Relaxed structures from a DFT study of one triplet O2 molecule in amorphous SiBCN with 8% H (modelled as Si28B24N54C8H10)

They can include metastable forms, forms that only their symmetry keeps from distorting, and reference structures, such as a clean host or a free molecule. Many lattices were held, and may come from another functional. Learned potentials proposed many of the starting structures, and made any amorphous part.

A cell of the film with one added O2 (24 B, 8 C, 10 H, 54 N, 2 O and 28 Si atoms, net moment 2 μB), relaxed in r2SCAN+rVV10:
126
Lattice="10.8446 0.0363 -0.2325 0.0377 11.1321 0.0623 -0.2344 0.0622 10.9848" pbc="T T T"
N 6.136 0.536 0.015
N 4.6 4.031 0.1
N 8.013 6.862 0.146
H 8.742 0.961 0.162
N 3.835 1.127 0.256
B 2.175 7.237 0.254
Si 3.333 2.863 0.398
N 8.327 1.815 0.525
C 7.356 4.074 0.529
N 3.611 7.66 0.492
H 0.189 7.742 0.721
B 5.822 4.549 0.856
N 1.147 8.049 0.882
C 1.671 11.089 1.149
B 6.219 9.02 1.281
Si 5.202 0.331 1.424
N 5.758 5.713 1.739
Si 7.279 6.699 1.669
N 5.056 9.785 1.733
Si 1.251 9.481 1.89
B 8.104 4.285 1.986
N 2.775 2.583 2.06
Si 3.927 8.465 2.075
Si 7.759 1.665 2.151
N 6.965 8.287 2.271
Si 1.953 1.076 2.45
N 8.251 5.631 2.546
N 8.611 0.286 2.582
N 6.063 1.197 2.593
N 8.377 3.156 2.878
H 2.714 5.258 2.93
N 2.641 9.18 2.876
H 8.088 10.626 2.944
N 0.007 9.684 3.072
Si 10.168 0.135 3.216
Si 4.919 5.733 3.241
N 0.465 1.427 3.335
N 3.524 4.793 3.336
N 4.452 7.367 3.346
Si 3.316 3.14 3.618
B 6.693 8.334 3.706
Si 5.326 0.916 4.18
Si 7.685 5.77 4.15
B 2.757 9.887 4.162
C 3.47 0.181 4.281
N 6.075 5.098 4.426
B 0.668 2.322 4.453
N 4.736 2.573 4.49
N 7.386 7.4 4.517
N 5.687 9.058 4.507
Si 8.786 3.324 4.599
B 4.633 8.092 4.612
N 2.052 2.686 4.751
Si 0.044 9.25 4.796
H 10.409 7.003 4.942
N 8.932 5.024 5.008
C 9.985 10.871 5.033
N 10.41 2.718 5.22
N 10.064 7.926 5.186
N 7.328 2.824 5.344
Si 5.809 3.657 5.344
C 1.788 9.093 5.299
N 6.67 11.146 5.263
H 6.969 7.415 5.447
B 6.071 9.866 5.623
Si 2.735 1.339 5.737
H 2.634 4.057 5.706
N 3.943 7.893 5.838
Si 8.381 10.855 5.826
B 2.493 7.861 6.015
H 7.409 2.146 6.089
N 2.903 4.885 6.245
B 9.072 7.974 6.201
N 1.373 0.38 6.294
Si 10.54 0.979 6.329
B 8.948 5.337 6.412
B 1.996 10.167 6.386
N 8.441 9.249 6.581
N 8.741 6.686 6.919
N 8.817 0.919 6.959
Si 10.692 3.556 6.989
N 5.105 3.818 6.97
B 1.85 5.574 6.952
N 5.883 9.411 7.04
N 9.117 4.135 7.241
B 3.903 4.633 7.246
N 2.127 6.997 7.194
Si 4.33 8.791 7.283
N 3.101 9.992 7.285
H 5.693 0.615 7.543
C 3.392 1.809 7.487
B 4.894 2.445 7.472
N 6.038 1.569 7.649
N 0.894 4.791 7.773
N 0.283 2.073 7.915
Si 7.41 9.316 7.903
Si 7.687 1.308 8.223
B 8.177 6.658 8.239
B 3.191 6.771 8.213
Si 3.253 0.128 8.305
B 8.357 4.053 8.46
O 0.246 9.074 8.62
Si 1.797 2.023 8.722
C 3.486 5.264 8.697
N 4.047 7.847 8.676
N 7.958 5.373 8.91
N 7.7 7.905 8.856
N 7.501 10.749 8.927
N 8.004 2.804 9.179
O 10.467 9.734 9.242
Si 1.836 4.833 9.331
N 4.626 10.926 9.312
N 2 0.463 9.447
B 4.418 5.048 9.938
Si 6.166 10.471 9.946
N 1.959 3.215 10.03
N 5.469 6.039 10.08
B 7.318 7.951 10.243
B 4.635 0.719 10.319
Si 7.116 5.555 10.348
Si 4.694 7.625 10.258
N 1.432 6.107 10.481
B 7.704 2.905 10.646
H 0.419 6.094 10.626
C 6.124 8.818 10.716
B 2.192 0.42 10.891

A cell of the film with one added O2 (24 B, 8 C, 10 H, 54 N, 2 O and 28 Si atoms, net moment 2 μB), relaxed in r2SCAN+rVV10:
126
Lattice="10.8446 0.0363 -0.2325 0.0377 11.1321 0.0623 -0.2344 0.0622 10.9848" pbc="T T T"
N 6.14 0.538 0.013
N 4.599 4.034 0.1
H 8.748 0.968 0.167
N 8.014 6.864 0.153
B 2.176 7.248 0.24
N 3.839 1.128 0.251
Si 3.338 2.862 0.402
N 8.33 1.82 0.529
C 7.354 4.077 0.534
N 3.612 7.662 0.49
H 0.186 7.752 0.705
B 5.82 4.554 0.856
N 1.144 8.063 0.862
C 1.685 11.094 1.158
B 6.22 9.022 1.283
Si 5.204 0.333 1.421
O -0.014 4.252 1.367
N 5.753 5.718 1.739
Si 7.274 6.702 1.673
N 5.055 9.787 1.732
Si 1.25 9.486 1.885
B 8.093 4.288 1.992
N 2.797 2.574 2.067
Si 3.927 8.465 2.073
Si 7.76 1.668 2.155
N 6.963 8.291 2.275
O 0.435 4.681 2.425
Si 1.982 1.066 2.473
N 8.616 0.292 2.585
N 6.064 1.196 2.592
N 8.24 5.634 2.553
N 8.37 3.159 2.883
N 2.637 9.175 2.874
H 8.096 10.63 2.948
H 2.709 5.265 2.955
N 0.008 9.687 3.07
Si 10.176 0.14 3.217
Si 4.919 5.736 3.245
N 0.478 1.427 3.339
N 3.526 4.797 3.343
N 4.452 7.371 3.347
Si 3.322 3.145 3.622
B 6.69 8.338 3.71
Si 5.327 0.918 4.178
Si 7.682 5.776 4.157
B 2.753 9.884 4.158
C 3.458 0.188 4.266
N 6.073 5.101 4.431
B 0.673 2.329 4.453
N 4.74 2.573 4.494
N 7.381 7.406 4.524
N 5.682 9.065 4.508
Si 8.787 3.329 4.601
B 4.632 8.096 4.613
N 2.056 2.693 4.755
Si 0.045 9.251 4.794
H 10.402 7.003 4.928
N 8.932 5.028 5.011
C 9.988 10.874 5.033
N 10.413 2.724 5.219
N 10.064 7.927 5.181
Si 5.811 3.658 5.348
C 1.79 9.094 5.297
N 6.672 11.148 5.266
N 7.331 2.828 5.35
H 6.963 7.422 5.455
B 6.073 9.868 5.626
Si 2.736 1.345 5.739
H 2.636 4.068 5.705
N 3.945 7.893 5.84
Si 8.386 10.859 5.829
B 2.495 7.863 6.018
H 7.413 2.152 6.095
N 2.906 4.894 6.247
B 9.078 7.976 6.203
N 1.377 0.381 6.295
Si 10.544 0.982 6.329
B 8.951 5.34 6.415
B 2.002 10.169 6.383
N 8.458 9.253 6.59
N 8.746 6.689 6.923
N 8.821 0.925 6.96
Si 10.696 3.56 6.988
N 5.105 3.818 6.972
B 1.852 5.581 6.954
N 5.894 9.405 7.042
N 9.121 4.138 7.244
B 3.905 4.636 7.246
N 2.125 7.005 7.2
Si 4.337 8.79 7.284
N 3.107 9.993 7.282
H 5.696 0.618 7.55
C 3.395 1.809 7.491
B 4.896 2.446 7.476
N 6.042 1.571 7.655
N 0.897 4.794 7.774
N 0.287 2.077 7.914
Si 7.422 9.317 7.908
Si 7.692 1.311 8.227
B 8.186 6.661 8.245
B 3.192 6.775 8.217
Si 3.253 0.126 8.308
B 8.364 4.056 8.465
Si 1.797 2.022 8.726
C 3.49 5.266 8.697
N 4.052 7.849 8.677
N 7.967 5.376 8.916
N 7.711 7.908 8.864
N 7.511 10.751 8.931
N 8.01 2.807 9.184
Si 1.84 4.834 9.329
N 4.63 10.925 9.311
N 1.995 0.457 9.448
B 4.421 5.049 9.938
Si 6.171 10.471 9.946
N 1.962 3.217 10.033
N 5.473 6.04 10.081
B 7.324 7.953 10.249
B 4.64 0.72 10.315
Si 4.697 7.627 10.259
Si 7.12 5.557 10.352
N 1.433 6.127 10.457
H 0.416 6.138 10.566
B 7.705 2.909 10.651
C 6.128 8.819 10.718
B 2.195 0.421 10.893

A cell of the film with one added O2 (24 B, 8 C, 10 H, 54 N, 2 O and 28 Si atoms, net moment 2 μB), relaxed in r2SCAN+rVV10:
126
Lattice="10.8446 0.0363 -0.2325 0.0377 11.1321 0.0623 -0.2344 0.0622 10.9848" pbc="T T T"
N 6.256 0.457 0.045
N 4.565 4.086 0.081
N 8.022 6.839 0.147
H 8.77 0.966 0.17
B 2.19 7.235 0.245
Si 3.38 2.832 0.348
N 4.079 1.276 0.359
N 8.385 1.829 0.545
C 7.332 4.057 0.531
N 3.611 7.675 0.478
H 0.194 7.705 0.742
B 5.796 4.571 0.834
N 1.148 8.033 0.893
C 1.293 11.08 0.996
O 10.804 4.452 1.196
B 6.228 9.02 1.275
Si 5.247 0.374 1.429
N 5.74 5.735 1.718
Si 7.269 6.692 1.662
N 5.085 9.803 1.729
Si 1.206 9.454 1.916
N 2.62 2.604 1.971
B 8.073 4.269 1.987
Si 1.551 1.275 2.067
Si 3.931 8.517 2.057
Si 7.769 1.648 2.158
N 6.972 8.278 2.266
O 0.407 4.796 2.506
N 8.221 5.614 2.545
N 8.592 0.242 2.575
N 6.105 1.191 2.632
H 2.73 5.158 2.77
N 2.661 9.34 2.802
N 8.367 3.145 2.88
H 8.032 10.618 2.96
N -0.021 9.636 3.092
Si 10.126 0.083 3.228
N 3.522 4.724 3.242
Si 4.881 5.735 3.212
N 0.352 1.447 3.271
N 4.388 7.377 3.331
Si 3.28 3.071 3.565
B 6.721 8.328 3.701
Si 7.661 5.76 4.145
Si 5.356 0.89 4.209
B 2.818 9.96 4.163
C 3.635 0.106 4.448
B 0.648 2.305 4.434
N 6.039 5.106 4.407
N 4.71 2.56 4.461
N 7.413 7.394 4.515
N 5.71 9.037 4.494
Si 8.765 3.311 4.592
B 4.638 8.091 4.596
N 2.041 2.611 4.711
Si 0.074 9.229 4.819
N 8.904 5.006 5.005
H 10.435 6.979 4.95
C 10.012 10.852 5.046
N 10.406 2.719 5.196
N 10.103 7.902 5.212
N 7.3 2.809 5.327
Si 5.78 3.651 5.305
C 1.828 9.098 5.271
N 6.732 11.108 5.272
H 6.995 7.422 5.445
B 6.091 9.845 5.615
Si 2.784 1.293 5.718
H 2.638 4.046 5.664
N 3.966 7.878 5.832
Si 8.409 10.83 5.843
B 2.517 7.859 5.988
H 7.358 2.157 6.097
N 2.901 4.872 6.207
B 9.1 7.949 6.214
N 1.402 0.363 6.29
Si 10.566 0.962 6.327
B 8.934 5.316 6.407
B 2.033 10.154 6.381
N 8.483 9.225 6.601
N 5.099 3.802 6.943
B 1.854 5.571 6.92
N 8.749 6.662 6.922
N 8.85 0.904 6.967
Si 10.688 3.557 6.956
N 5.903 9.385 7.034
N 9.11 4.109 7.23
B 3.901 4.621 7.213
N 2.131 6.993 7.165
Si 4.35 8.767 7.277
N 3.11 9.963 7.318
H 5.71 0.604 7.529
C 3.406 1.798 7.502
B 4.91 2.438 7.467
N 6.054 1.559 7.636
N 0.899 4.786 7.747
N 0.301 2.081 7.878
Si 7.428 9.289 7.902
Si 7.702 1.285 8.223
B 8.191 6.634 8.244
B 3.192 6.763 8.189
Si 3.295 0.11 8.31
B 8.365 4.028 8.462
Si 1.828 2.061 8.639
C 3.49 5.256 8.66
N 4.052 7.829 8.668
N 7.976 5.348 8.916
N 7.716 7.881 8.858
N 7.51 10.724 8.911
N 8.012 2.781 9.185
N 1.914 0.435 9.339
Si 1.846 4.828 9.305
N 4.638 10.968 9.361
B 4.415 5.059 9.91
Si 6.18 10.435 9.946
N 1.978 3.191 9.987
N 5.481 6.033 10.053
Si 4.702 7.614 10.249
B 7.323 7.924 10.241
Si 7.12 5.536 10.346
B 4.735 0.762 10.38
N 1.443 6.119 10.448
H 0.425 6.134 10.548
B 1.525 0.177 10.599
B 7.711 2.893 10.657
C 6.126 8.785 10.708

A cell of the film with one added O2 (24 B, 8 C, 10 H, 54 N, 2 O and 28 Si atoms, net moment 2 μB), relaxed in r2SCAN+rVV10:
126
Lattice="10.8446 0.0363 -0.2325 0.0377 11.1321 0.0623 -0.2344 0.0622 10.9848" pbc="T T T"
N 6.23 0.51 0.044
N 4.543 4.139 0.079
N 8.001 6.893 0.141
H 8.741 1.016 0.165
B 2.165 7.285 0.244
Si 3.356 2.886 0.343
N 4.054 1.329 0.36
N 8.36 1.881 0.54
C 7.312 4.111 0.526
N 3.587 7.727 0.475
H 0.169 7.778 0.71
B 5.776 4.625 0.83
N 1.124 8.096 0.875
C 1.263 11.136 0.99
B 6.205 9.073 1.273
Si 5.223 0.427 1.429
N 5.724 5.792 1.713
Si 7.251 6.747 1.657
N 5.062 9.855 1.728
Si 1.181 9.509 1.91
N 2.585 2.664 1.962
B 8.058 4.323 1.982
Si 1.515 1.336 2.056
Si 3.907 8.568 2.054
Si 7.747 1.702 2.154
N 6.952 8.333 2.262
N 8.204 5.668 2.539
N 8.567 0.296 2.572
N 6.082 1.247 2.63
H 2.765 5.173 2.667
O 0.331 4.936 2.804
N 2.636 9.39 2.796
N 8.351 3.199 2.874
N 10.799 9.724 2.856
H 8.006 10.672 2.955
Si 10.101 0.134 3.225
N 3.519 4.764 3.215
Si 4.868 5.788 3.208
N 0.324 1.501 3.268
O 0.585 6.012 3.339
N 4.366 7.427 3.328
Si 3.258 3.119 3.557
B 6.701 8.382 3.697
Si 7.643 5.814 4.141
Si 5.333 0.942 4.207
B 2.794 10.012 4.157
C 3.612 0.158 4.442
B 0.625 2.358 4.429
N 6.021 5.159 4.404
N 4.685 2.611 4.465
N 7.394 7.448 4.509
N 5.688 9.088 4.491
Si 8.744 3.365 4.588
B 4.616 8.142 4.593
N 2.018 2.665 4.705
Si 0.052 9.282 4.816
N 8.883 5.06 5.003
H 10.432 7.038 4.98
C 9.988 10.904 5.043
N 10.384 2.773 5.192
N 10.084 7.96 5.222
N 7.279 2.862 5.322
Si 5.759 3.704 5.303
C 1.806 9.151 5.266
N 6.708 11.161 5.267
H 6.978 7.475 5.44
B 6.067 9.898 5.612
Si 2.762 1.347 5.711
H 2.618 4.099 5.658
N 3.942 7.931 5.828
Si 8.385 10.883 5.84
B 2.493 7.912 5.983
H 7.339 2.206 6.089
N 2.88 4.925 6.202
B 9.076 8.006 6.217
N 1.378 0.418 6.284
Si 10.543 1.015 6.323
B 8.912 5.371 6.404
B 2.01 10.208 6.375
N 8.455 9.28 6.598
N 5.076 3.857 6.942
B 1.832 5.623 6.915
N 8.725 6.716 6.92
N 8.825 0.958 6.963
Si 10.665 3.61 6.952
N 5.876 9.441 7.031
N 9.088 4.164 7.227
B 3.878 4.675 7.211
N 2.107 7.046 7.16
Si 4.325 8.821 7.273
N 3.084 10.016 7.315
H 5.685 0.657 7.523
C 3.382 1.851 7.497
B 4.886 2.491 7.463
N 6.029 1.612 7.63
N 0.877 4.837 7.742
N 0.277 2.133 7.874
Si 7.4 9.344 7.899
Si 7.677 1.338 8.218
B 8.165 6.688 8.24
B 3.167 6.818 8.186
Si 3.272 0.163 8.306
B 8.34 4.081 8.457
Si 1.805 2.112 8.633
C 3.464 5.311 8.659
N 4.027 7.883 8.665
N 7.95 5.401 8.91
N 7.689 7.934 8.854
N 7.485 10.778 8.909
N 7.987 2.834 9.18
N 1.889 0.487 9.334
Si 1.821 4.879 9.305
N 4.612 11.022 9.359
B 4.391 5.113 9.908
Si 6.155 10.489 9.944
N 1.956 3.241 9.981
N 5.458 6.087 10.049
Si 4.678 7.667 10.247
B 7.299 7.978 10.237
Si 7.096 5.59 10.342
B 4.709 0.815 10.38
N 1.421 6.146 10.476
B 1.497 0.23 10.594
H 0.408 6.129 10.624
B 7.688 2.946 10.652
C 6.101 8.838 10.705

A cell of the film with one added O2 (24 B, 8 C, 10 H, 54 N, 2 O and 28 Si atoms, net moment 2 μB), relaxed in r2SCAN+rVV10:
126
Lattice="10.8446 0.0363 -0.2325 0.0377 11.1321 0.0623 -0.2344 0.0622 10.9848" pbc="T T T"
N 6.237 0.452 0.123
H 8.748 0.956 0.241
N 4.551 4.08 0.16
N 8.006 6.835 0.215
B 2.173 7.221 0.335
N 4.061 1.273 0.443
Si 3.361 2.83 0.427
N 8.367 1.821 0.616
C 7.32 4.052 0.603
N 3.594 7.67 0.557
H 0.179 7.692 0.834
B 5.784 4.562 0.912
N 1.134 8.014 0.99
C 1.286 11.07 1.079
B 6.212 9.015 1.35
Si 5.231 0.37 1.508
Si 7.261 6.686 1.734
N 5.732 5.727 1.796
N 5.07 9.797 1.808
N 2.591 2.611 2.046
Si 1.191 9.444 1.999
B 8.071 4.263 2.057
Si 3.917 8.511 2.135
Si 1.54 1.266 2.152
Si 7.755 1.642 2.231
N 6.959 8.273 2.338
N 8.576 0.236 2.65
N 8.221 5.609 2.614
N 6.09 1.19 2.708
H 2.716 5.156 2.836
N 2.647 9.331 2.885
N 10.807 9.665 2.939
N 8.361 3.139 2.952
H 8.014 10.611 3.03
Si 10.108 0.074 3.306
N 3.503 4.723 3.319
Si 4.868 5.73 3.287
N 0.335 1.438 3.351
N 4.376 7.371 3.407
Si 3.26 3.07 3.641
B 6.708 8.321 3.773
Si 7.651 5.751 4.214
B 2.8 9.955 4.242
Si 5.339 0.888 4.285
C 3.615 0.104 4.523
B 0.63 2.293 4.513
N 4.691 2.558 4.536
N 6.028 5.099 4.479
N 7.399 7.384 4.584
N 5.698 9.029 4.57
Si 8.75 3.303 4.667
B 4.624 8.085 4.672
N 2.022 2.607 4.788
Si 0.056 9.223 4.898
H 10.423 6.974 5.039
N 8.89 4.998 5.079
C 9.992 10.844 5.124
N 10.388 2.709 5.275
N 10.085 7.897 5.292
N 6.71 11.107 5.344
N 7.283 2.802 5.4
Si 5.765 3.646 5.38
C 1.809 9.093 5.351
H 6.979 7.409 5.513
H 2.621 4.03 5.747
B 6.071 9.842 5.689
Si 2.764 1.288 5.794
N 3.948 7.877 5.907
Si 8.386 10.824 5.916
B 2.5 7.852 6.063
H 7.341 2.147 6.167
N 2.885 4.859 6.284
B 9.073 7.943 6.286
N 1.381 0.36 6.366
Si 10.545 0.955 6.405
B 8.916 5.309 6.48
B 2.01 10.15 6.46
N 8.446 9.216 6.665
N 8.829 0.895 7.042
Si 10.669 3.55 7.035
N 5.084 3.798 7.02
B 1.838 5.559 6.996
N 8.725 6.655 6.994
N 5.874 9.391 7.109
N 2.12 6.98 7.236
N 9.091 4.104 7.305
B 3.885 4.614 7.292
Si 4.327 8.766 7.353
N 3.088 9.961 7.396
B 4.891 2.433 7.541
H 5.689 0.598 7.6
C 3.386 1.795 7.576
N 6.033 1.552 7.707
N 0.881 4.778 7.824
N 0.28 2.073 7.959
Si 7.398 9.285 7.972
Si 7.68 1.277 8.296
B 8.161 6.627 8.312
B 3.177 6.756 8.263
Si 3.277 0.109 8.387
B 8.341 4.021 8.534
O 0.256 8.93 8.619
Si 1.81 2.058 8.717
C 3.472 5.251 8.739
N 4.032 7.825 8.743
N 7.681 7.872 8.925
N 7.948 5.341 8.984
N 7.485 10.718 8.984
N 7.991 2.774 9.257
O 10.426 9.491 9.271
N 1.903 0.438 9.422
Si 1.827 4.823 9.386
N 4.616 10.966 9.44
B 4.396 5.054 9.99
Si 6.159 10.431 10.022
N 1.961 3.186 10.064
N 5.461 6.03 10.13
Si 4.682 7.61 10.326
B 7.3 7.919 10.311
Si 7.099 5.531 10.418
B 4.714 0.758 10.461
N 1.426 6.096 10.547
B 1.515 0.175 10.682
B 7.694 2.886 10.729
H 0.412 6.084 10.689
C 6.106 8.781 10.783

A cell of the film with one added O2 (24 B, 8 C, 10 H, 54 N, 2 O and 28 Si atoms, net moment 2 μB), relaxed in r2SCAN+rVV10:
126
Lattice="11.104 -0.0794 -0.009 -0.0814 11.1302 0.3757 -0.0096 0.3697 10.8631" pbc="T T T"
Si 5.936 3.826 0.319
N 5.602 5.481 0.3
N 10.893 7.183 0.255
C 2.479 7.53 0.478
N 3.842 10.143 0.511
N 9.078 8.941 0.554
B 8.115 7.817 0.723
N 10.781 3.309 0.755
N 2.265 4.772 0.788
N 10.937 10.314 1.152
H 5.468 5.824 1.259
B 2.197 6.137 1.263
Si 5.731 8.334 1.264
B 9.463 10.144 1.29
C 2.134 1.72 1.381
Si 3.914 2.248 1.397
Si 1.313 3.404 1.439
B 4.815 10.802 1.425
Si 2.926 9.002 1.597
N 8.945 0.022 1.779
Si 10.684 6.449 1.806
N 7.149 7.491 1.805
N 4.611 0.787 1.876
N 6.115 3.345 1.926
B 9.954 3.621 1.929
C 6.005 10.002 1.918
N 9.558 4.998 2.172
N 1.258 6.346 2.387
B 0.465 9.947 2.359
C 4.305 8.198 2.495
N 1.91 10.017 2.612
B 5.056 4.197 2.724
Si 2.076 0.535 2.837
N 3.89 3.361 2.768
N 9.907 7.486 2.827
Si 7.358 10.719 2.883
B 6.968 2.8 2.967
N 9.905 2.616 3.108
B 5.032 9.425 3.109
B 8.464 5.061 3.213
N 5.24 5.459 3.178
Si 10.024 0.104 3.27
B 0.177 2.314 3.337
N 1.148 3.388 3.255
B 9.573 8.771 3.363
N 0.467 0.958 3.478
N 10.644 9.673 3.483
Si 4.911 0.672 3.605
C 6.763 1.221 3.588
N 7.811 3.813 3.598
Si 7.317 7.453 3.596
Si 4.448 6.81 3.721
B 1.491 6.557 3.794
C 8.133 9.068 3.887
Si 2.757 2.946 3.962
B 9.831 6.598 3.974
N 3.188 1.208 4.077
N 8.426 6.173 4.17
N 4.891 10.09 4.406
N 2.832 6.55 4.516
N 8.927 0.105 4.624
Si 9.112 3.123 4.576
C 0.149 6.372 4.636
N 5.859 7.542 4.562
B 7.829 1.117 4.741
H 5.974 4.067 4.997
B 8.11 9.953 5.13
Si 0.631 4.581 5.165
N 2.32 3.89 5.338
Si 5.644 8.94 5.538
N 8.145 2.181 5.659
N 10.241 3.821 5.672
N 5.955 3.573 5.897
Si 2.873 5.433 5.86
H 0.78 9.188 6.141
N 7.092 9.723 6.117
B 7.332 3.192 6.311
Si 0.142 6.93 6.447
O 1.371 0.424 6.719
O 0.619 1.393 6.717
N 4.344 5.373 6.679
N 1.214 5.536 6.769
B 5.08 4.076 6.884
H 8.916 6.705 6.868
N 4.797 8.284 6.869
N 0.724 8.522 6.912
H 7.065 10.235 6.995
Si 9.656 4.502 7.223
N 9.781 6.244 7.155
N 7.992 4.01 7.363
H 4.13 8.879 7.365
Si 4.89 6.727 7.633
H 4.572 1.019 7.846
B 1.049 4.838 8.1
N 5.353 3.526 8.222
N 10.884 4.117 8.457
Si 6.791 4.482 8.549
N 6.324 6.199 8.479
Si 1.177 8.95 8.559
N 4.275 1.246 8.796
N 2.268 5.079 8.823
B 2.442 6.504 8.866
N 3.726 7.045 8.856
N 2.82 9.635 9.009
N 1.251 7.321 9.145
B 4.67 2.602 9.168
H 8.531 7.525 9.605
N 11.022 9.606 9.598
H 9.367 1.41 9.689
N 10.384 1.486 9.672
N 1.785 0.647 9.937
Si 11.012 3.102 9.914
Si 3.176 11.098 9.885
Si 3.722 8.359 9.968
N 1.603 3.045 10.081
N 7.279 3.965 10.111
Si 6.329 6.926 10.082
Si 2.805 4.275 10.209
N 7.968 7.326 10.431
N 5.408 8.396 10.419
Si 0.13 11.24 10.39
H 8.096 4.449 10.497
C 4.374 3.309 10.579
B 1.126 7.587 10.563
B 10.298 8.805 10.677
B 1.885 1.814 10.777

A cell of the film with one added O2 (24 B, 8 C, 10 H, 54 N, 2 O and 28 Si atoms, net moment 2 μB), relaxed in r2SCAN+rVV10:
126
Lattice="11.104 -0.0794 -0.009 -0.0814 11.1302 0.3757 -0.0096 0.3697 10.8631" pbc="T T T"
Si 5.939 3.827 0.317
N 5.599 5.481 0.295
N 10.894 7.182 0.254
C 2.48 7.534 0.473
N 3.844 10.147 0.501
N 9.08 8.939 0.557
B 8.115 7.817 0.722
N 10.784 3.311 0.753
N 2.27 4.774 0.786
N 10.938 10.316 1.147
H 5.462 5.824 1.253
B 2.2 6.139 1.26
Si 5.731 8.33 1.263
B 9.465 10.144 1.289
C 2.136 1.718 1.379
Si 3.914 2.246 1.392
Si 1.316 3.403 1.434
B 4.818 10.803 1.418
Si 2.928 9.005 1.591
N 8.947 0.024 1.775
Si 10.687 6.448 1.805
N 7.149 7.487 1.802
N 4.618 0.789 1.867
N 6.122 3.35 1.924
B 9.958 3.621 1.927
C 6.005 9.999 1.915
N 9.561 4.998 2.172
N 1.261 6.348 2.385
B 0.466 9.949 2.353
C 4.305 8.199 2.491
N 1.912 10.018 2.606
B 5.059 4.197 2.721
Si 2.077 0.535 2.836
N 3.895 3.359 2.764
N 9.91 7.485 2.826
Si 7.36 10.719 2.879
B 6.972 2.802 2.964
N 9.91 2.615 3.105
B 5.033 9.425 3.105
B 8.467 5.06 3.213
N 5.24 5.459 3.175
Si 10.026 0.106 3.266
B 0.182 2.313 3.336
N 1.152 3.387 3.251
B 9.575 8.771 3.358
N 0.47 0.958 3.48
N 10.645 9.675 3.476
Si 4.914 0.673 3.599
C 6.764 1.222 3.584
N 7.816 3.812 3.597
Si 7.319 7.452 3.594
Si 4.449 6.811 3.718
B 1.493 6.557 3.792
C 8.135 9.068 3.88
Si 2.761 2.945 3.959
B 9.833 6.597 3.973
N 3.192 1.206 4.072
N 8.428 6.173 4.169
N 4.892 10.091 4.4
N 2.834 6.552 4.514
N 8.927 0.106 4.618
Si 9.117 3.12 4.575
C 0.151 6.37 4.634
N 5.86 7.544 4.558
B 7.83 1.116 4.737
H 5.98 4.072 4.994
B 8.112 9.953 5.123
Si 0.636 4.579 5.164
N 2.324 3.891 5.335
Si 5.647 8.942 5.534
N 8.145 2.181 5.655
N 10.25 3.811 5.674
N 5.96 3.577 5.894
Si 2.875 5.434 5.857
H 0.78 9.19 6.138
N 7.094 9.725 6.109
B 7.335 3.192 6.308
Si 0.144 6.93 6.444
N 4.347 5.375 6.676
N 1.219 5.538 6.767
B 5.084 4.078 6.88
H 8.918 6.7 6.863
N 4.801 8.288 6.866
N 0.723 8.526 6.911
H 7.068 10.242 6.984
Si 9.661 4.499 7.221
N 9.784 6.241 7.151
N 7.997 4.008 7.361
H 4.132 8.882 7.361
Si 4.892 6.729 7.629
H 4.555 1.03 7.832
B 1.054 4.84 8.098
N 5.358 3.525 8.217
N 10.891 4.12 8.457
Si 6.795 4.482 8.546
N 6.325 6.2 8.475
Si 1.173 8.944 8.56
N 4.255 1.257 8.782
N 2.275 5.08 8.821
N 3.727 7.052 8.849
B 2.445 6.505 8.863
N 2.813 9.641 9.001
N 1.251 7.317 9.144
B 4.665 2.605 9.161
O 7.061 10.849 9.211
H 8.527 7.533 9.6
N 11.02 9.605 9.596
O 7.24 0.6 9.682
H 9.369 1.422 9.715
N 10.386 1.492 9.669
N 1.78 0.65 9.93
Si 11.016 3.105 9.912
Si 3.171 11.104 9.877
Si 3.721 8.364 9.962
N 1.607 3.051 10.084
N 7.283 3.97 10.11
Si 6.328 6.926 10.078
Si 2.81 4.278 10.208
N 7.966 7.331 10.427
N 5.405 8.394 10.418
Si 0.127 11.244 10.384
H 8.098 4.457 10.495
C 4.378 3.309 10.576
B 1.126 7.586 10.562
B 10.299 8.804 10.677
B 1.884 1.815 10.774
